Relaxed structures: P-31m SrSb2O6(10-12) on Fm-3m SrO(100)

1 cell of SrSb2O6(10-12) on 4 of SrO(100), with [1-210] along [001]; the film is strained by −2.6% and −2.9% in the plane and +3.3% along its normal. The learned potential PET-MAD placed the film on the substrate, for up to three pairs of terminations. DFT then relaxed up to 6 Å on each side of the interface, with the rest of the substrate held and the rest of the film rigid, and the same atoms of each slab alone.

The interface (76 O, 16 Sb and 36 Sr atoms), relaxed in r2SCAN+rVV10:
128
Lattice="3.6408 3.6408 0 -7.2816 7.2816 0 0 0 50.4" pbc="T T F"
Sr 0 0 6.96
Sr -3.641 3.641 6.96
Sr 0 3.641 6.96
O -1.822 5.457 7.03
O 1.819 5.457 7.03
Sr -3.641 7.282 6.96
O -5.462 9.098 7.03
O -1.821 9.098 7.03
O -0.001 0.001 9.511
Sr -1.82 1.822 9.51
Sr 1.821 1.822 9.51
O -3.642 3.642 9.511
O -0.001 3.642 9.511
Sr -5.461 5.463 9.51
Sr -1.82 5.463 9.51
O -3.642 7.283 9.511
Sr 0 0 12.091
O -1.82 1.82 12.091
O 1.82 1.82 12.091
Sr -3.641 3.641 12.091
Sr 0 3.641 12.091
O -5.461 5.461 12.091
O -1.82 5.461 12.091
Sr -3.641 7.282 12.091
O 0 0 14.665
Sr -1.82 1.82 14.665
Sr 1.82 1.82 14.665
O -3.641 3.641 14.665
O 0 3.641 14.665
Sr -5.461 5.461 14.665
Sr -1.82 5.461 14.665
O -3.641 7.282 14.665
Sr 0 0 17.24
O -1.82 1.82 17.24
O 1.82 1.82 17.24
Sr -3.641 3.641 17.24
Sr 0 3.641 17.24
O -5.461 5.461 17.24
O -1.82 5.461 17.24
Sr -3.641 7.282 17.24
O -0.027 0.053 19.803
Sr 1.829 1.831 19.817
Sr -5.466 5.471 19.806
Sr -1.822 5.456 19.802
Sr 1.794 5.47 19.782
O -3.639 7.284 19.84
O 0.003 7.263 19.793
O -0.001 3.624 19.878
O -1.858 5.418 22.165
O -5.391 9.121 22.221
Sr -7.217 7.271 22.338
Sr -3.758 3.769 22.384
O -5.518 5.53 22.387
Sr -3.611 7.263 22.448
Sr -0.047 3.6 22.536
O 1.755 5.463 22.741
O 0.084 6.444 24.569
O -0.192 0.928 24.72
Sb 1.686 5.241 24.738
O 0.632 3.746 25.13
O -3.117 5.395 25.464
Sr -6.418 6.436 25.771
O -1.902 7.855 26.045
Sb -3.62 3.678 26.294
O -1.898 2.645 26.47
O -4.522 7.372 26.913
Sb -2.759 6.428 27.094
O -0.88 5.924 27.376
Sr 0.053 3.693 27.645
O -4.044 9.965 27.825
O -3.375 4.756 27.962
O 0.794 1.482 28.374
Sb -4.598 8.27 28.686
O -2.832 7.411 28.833
O 1.784 4.579 29.312
Sb -0.088 0.11 29.48
O -5.479 6.842 29.71
O -1.226 3.57 30.192
Sr -4.608 4.65 30.257
O -4.331 9.355 30.322
O -0.116 6.077 30.795
Sb -1.866 1.913 31.047
O -0.095 1.049 31.21
O -2.738 5.5 31.688
Sb -0.965 4.639 31.851
O 0.924 4.115 32.102
Sr 1.779 1.903 32.643
O -2.141 8.118 32.576
O -1.585 2.968 32.708
O -4.651 6.971 33.181
Sb -2.76 6.448 33.432
O -0.989 5.584 33.596
O -3.632 10.035 34.074
Sb -5.5 5.533 34.237
O -3.611 5.009 34.488
O 0.606 1.731 34.961
Sr -2.756 2.798 35.029
O -2.479 7.503 35.093
O 1.736 4.225 35.567
Sb -0.014 0.061 35.818
O -5.524 6.479 35.982
O -0.886 3.648 36.46
Sb 0.887 2.787 36.623
O -4.505 9.544 36.873
O -0.288 6.266 37.347
Sr -3.65 7.333 37.414
O 0.268 1.116 37.479
O -2.821 5.117 37.926
Sb -0.925 4.6 38.184
O 0.85 3.741 38.361
O -1.798 8.231 38.943
Sb -3.677 3.714 39.019
O -1.778 3.184 39.272
Sr -0.879 0.924 39.745
O -0.712 5.686 39.818
O -4.797 7.185 39.863
O -3.691 9.671 40.502
Sb -5.423 5.52 40.737
O -3.642 4.589 40.825
O 0.9 1.802 41.19
Sb -4.56 8.251 41.573
O 1.248 4.756 41.721
O -2.632 7.704 41.795
Sr -1.566 5.409 42.028
O -5.106 6.567 42.384
Sb 0.91 3.154 42.602
O -4.811 9.445 43.202
O -0.724 3.486 43.406

The strained slab of P-31m SrSb2O6(10-12) alone (48 O, 16 Sb and 8 Sr atoms), relaxed in r2SCAN+rVV10:
72
Lattice="3.6408 3.6408 0 -7.2816 7.2816 0 0 0 33.6" pbc="T T F"
O -0.331 1.255 7.224
O 0.139 6.233 7.446
Sb 1.685 5.223 8.038
O -3.197 5.445 8.267
Sr -3.102 10.252 8.6
O -2.031 7.95 8.849
O 1.349 3.624 8.919
Sb -3.748 3.769 9.08
O -1.936 2.922 9.46
O -4.661 7.423 9.813
Sb -2.881 6.496 9.905
O -0.979 5.988 10.141
O -3.506 4.832 10.781
O -3.962 9.968 10.819
Sr -0.151 3.807 10.901
O 0.753 1.541 11.361
Sb -4.632 8.299 11.615
O -2.874 7.423 11.696
O 1.772 4.635 12.273
Sb -0.098 0.129 12.449
O -5.487 6.898 12.706
O -1.306 3.619 13.165
Sr -4.653 4.68 13.219
O -4.376 9.386 13.284
O -0.161 6.107 13.758
Sb -1.911 1.943 14.009
O -0.14 1.079 14.173
O -2.783 5.53 14.651
Sb -1.01 4.669 14.813
O 0.879 4.145 15.064
O -2.186 8.149 15.538
Sr 1.734 1.934 15.605
O -1.63 2.999 15.67
O -4.696 7.002 16.144
Sb -2.806 6.478 16.395
O -1.035 5.615 16.559
O -3.677 10.066 17.037
Sb -5.546 5.563 17.199
O -3.656 5.04 17.45
O 0.561 1.762 17.924
Sr -2.801 2.828 17.991
O -2.524 7.534 18.056
O 1.691 4.255 18.529
Sb -0.059 0.091 18.781
O -5.57 6.509 18.945
O -0.931 3.678 19.423
Sb 0.842 2.817 19.585
O -4.55 9.575 19.836
O -0.334 6.297 20.31
O 0.222 1.147 20.442
Sr -3.696 7.363 20.377
O -2.867 5.147 20.889
Sb -0.97 4.63 21.146
O 0.804 3.771 21.324
O -1.843 8.261 21.905
Sb -3.722 3.745 21.982
O -1.823 3.214 22.234
Sr -0.924 0.955 22.707
O -0.757 5.717 22.78
O -4.842 7.216 22.826
O -3.736 9.701 23.465
Sb -5.468 5.551 23.7
O -3.687 4.619 23.788
O 0.855 1.833 24.152
Sb -4.605 8.281 24.536
O 1.203 4.787 24.683
O -2.677 7.734 24.757
Sr -1.611 5.439 24.991
O -5.151 6.598 25.347
Sb 0.865 3.185 25.565
O -4.856 9.476 26.164
O -0.769 3.517 26.369
